Relaxed surfaces of InGeSe (R-3m)

Miller indices refer to the conventional cell with roughly a = 4.0 Å, c = 36.0 Å. A slab's termination, or an adsorbate's site, needn't be the most stable one. Unless it was free, the lattice is the bulk crystal's, which may come from another functional.

A (0001) slab (2 Ge, 2 In and 2 Se atoms), relaxed in r2SCAN:
6
Lattice="4.0371 0 0 -2.0185 3.4962 0 0 0 22.9255" pbc="T T F"
Se 0 0 7.17
In 2.019 1.165 8.422
Ge 2.019 1.165 11.051
Ge 0 2.331 11.875
In 0 2.331 14.503
Se 0 0 15.755
